Relaxed structures: CdS0.125Te0.875/CdS0.125Se0.1875Te0.6875 on CdTe(110)

Each layer is strained to the substrate's lattice, and an alloy is one quasirandom cell.

Bulk CdS0.125Se0.1875Te0.6875, strained in its (110) plane (16 Cd, 2 S, 3 Se and 11 Te atoms), relaxed in r2SCAN+rVV10:
32
Lattice="9.232 0 0 0 13.056 0 0 0 8.7973" pbc="T T T"
Te 2.3 4.905 1.182
Te 6.932 4.906 1.184
Cd 4.617 6.547 1.206
Cd 9.231 6.56 1.199
Te 2.301 11.493 1.178
S 6.939 11.462 1.196
Cd 4.782 12.939 1.214
Cd 9.076 12.988 1.256
Cd 6.925 9.749 3.173
Se 4.637 1.632 3.254
S 9.207 1.602 3.254
Cd 2.231 2.983 3.276
Cd 6.995 3.006 3.294
Se 4.647 8.24 3.277
Se 9.202 8.242 3.277
Cd 2.309 9.605 3.28
Cd 9.226 0.08 5.335
Cd 4.617 0.033 5.384
Te 2.299 4.899 5.416
Te 6.932 4.907 5.407
Cd 4.63 6.576 5.387
Cd 9.217 6.59 5.394
Te 2.294 11.469 5.418
Te 6.935 11.464 5.436
Te 4.639 1.606 7.736
Te 9.208 1.603 7.732
Cd 2.306 3.239 7.712
Cd 6.924 3.281 7.693
Te 4.655 8.237 7.716
Te 9.194 8.241 7.716
Cd 2.305 9.83 7.709
Cd 6.93 9.979 7.864

A superlattice of the two layers (64 Cd, 8 S, 6 Se and 50 Te atoms), relaxed in r2SCAN:
128
Lattice="9.232 0 0 0 13.056 0 0 0 35.5927" pbc="T T T"
Cd 4.613 6.482 1.14
Cd 9.228 6.533 1.098
Cd 4.61 0.036 1.167
Te 6.947 4.873 1.2
Te 2.269 11.518 1.194
Te 6.961 11.507 1.223
Te 2.278 4.876 1.253
Cd 0.009 0.184 1.35
Te 4.59 1.737 3.427
Cd 7.091 3.126 3.44
Te 0.023 8.126 3.426
Te 4.589 8.122 3.438
Cd 6.921 9.731 3.448
Cd 2.308 9.781 3.408
S 0.038 1.715 3.46
Cd 2.157 3.263 3.595
Cd 0 0.139 5.519
Cd 4.618 0.002 5.643
Te 6.939 4.91 5.625
Cd 4.438 6.34 5.645
Te 2.273 11.496 5.638
S 2.278 4.867 5.655
Cd 0.161 6.376 5.657
Te 6.959 11.491 5.656
Cd 2.294 3.389 7.778
Te 0.028 1.689 7.9
Te 4.577 1.699 7.896
Cd 6.923 3.259 7.892
Te 0.017 8.146 7.873
Te 4.594 8.136 7.877
Cd 2.295 9.817 7.912
Cd 6.933 9.791 7.924
Cd 4.61 0.037 10.19
Te 2.282 4.874 10.196
Te 6.943 4.874 10.192
Cd 4.611 6.484 10.181
Cd 9.229 6.526 10.168
Te 2.274 11.506 10.175
Te 6.959 11.487 10.224
Cd 0.013 0.173 10.323
S 0.038 1.714 12.423
Te 4.593 1.736 12.445
Cd 7.093 3.128 12.419
Cd 2.309 9.777 12.391
Cd 2.158 3.264 12.543
Te 0.019 8.131 12.475
Te 4.593 8.127 12.466
Cd 6.921 9.749 12.483
Cd -0.001 0.156 14.488
S 2.276 4.854 14.625
Te 6.943 4.902 14.613
Te 2.268 11.506 14.605
Cd 4.615 0.009 14.662
Cd 4.446 6.336 14.667
Cd 0.158 6.38 14.707
Te 6.962 11.505 14.691
Cd 2.301 3.336 16.721
Te 0.01 1.637 16.896
Cd 6.92 3.238 16.86
Te 4.622 8.168 16.881
Te 9.227 8.174 16.917
Cd 2.301 9.809 16.862
Te 4.599 1.642 16.952
Cd 6.934 9.877 17.009
Te 2.303 4.888 19.079
Te 6.929 4.89 19.145
S 6.941 11.428 19.116
Te 2.306 11.475 19.128
Cd 0 6.532 19.219
Cd 4.616 6.533 19.205
Cd 4.794 12.919 19.183
Cd 9.073 12.963 19.189
Cd 6.928 9.754 21.119
Se 4.639 1.612 21.217
S 9.205 1.577 21.194
Cd 2.232 2.963 21.175
Cd 2.309 9.6 21.238
Cd 6.995 2.991 21.25
Se 4.65 8.237 21.253
Se 9.201 8.238 21.261
Cd 9.231 0.073 23.29
Te 2.3 4.875 23.332
Cd 4.629 6.559 23.35
Cd 4.615 0.026 23.35
Te 6.933 4.892 23.367
Cd 9.222 6.57 23.362
Te 2.295 11.459 23.381
Te 6.935 11.462 23.383
Cd 2.307 3.238 25.648
Te 4.637 1.603 25.693
Te 9.21 1.599 25.686
Cd 6.924 3.274 25.658
Te 4.652 8.222 25.673
Te 9.198 8.229 25.672
Cd 2.306 9.822 25.674
Cd 6.93 9.963 25.8
Te 2.3 4.887 27.932
Cd 0.001 6.546 27.943
Te 2.301 11.488 27.942
S 6.94 11.458 27.919
Te 6.933 4.892 27.952
Cd 4.616 6.533 27.958
Cd 4.782 12.934 27.962
Cd 9.077 12.986 28.009
Cd 6.928 9.745 29.892
Se 4.638 1.621 30.003
S 9.207 1.582 30.03
Cd 2.23 2.969 30.035
Se 4.649 8.237 30.021
Se 9.203 8.238 30.011
Cd 2.309 9.606 30.047
Cd 6.998 2.995 30.069
Cd 4.612 0.025 32.134
Cd 0.004 0.065 32.124
Cd 4.622 6.565 32.119
Cd 9.227 6.564 32.103
Te 6.934 11.461 32.149
Te 2.302 4.891 32.169
Te 6.93 4.902 32.178
Te 2.3 11.451 32.207
Te 4.615 1.661 34.442
Te 9.229 8.198 34.425
Te 0 1.648 34.495
Cd 2.302 3.294 34.509
Cd 6.93 3.287 34.484
Te 4.624 8.189 34.467
Cd 2.304 9.836 34.519
Cd 6.936 9.866 34.497
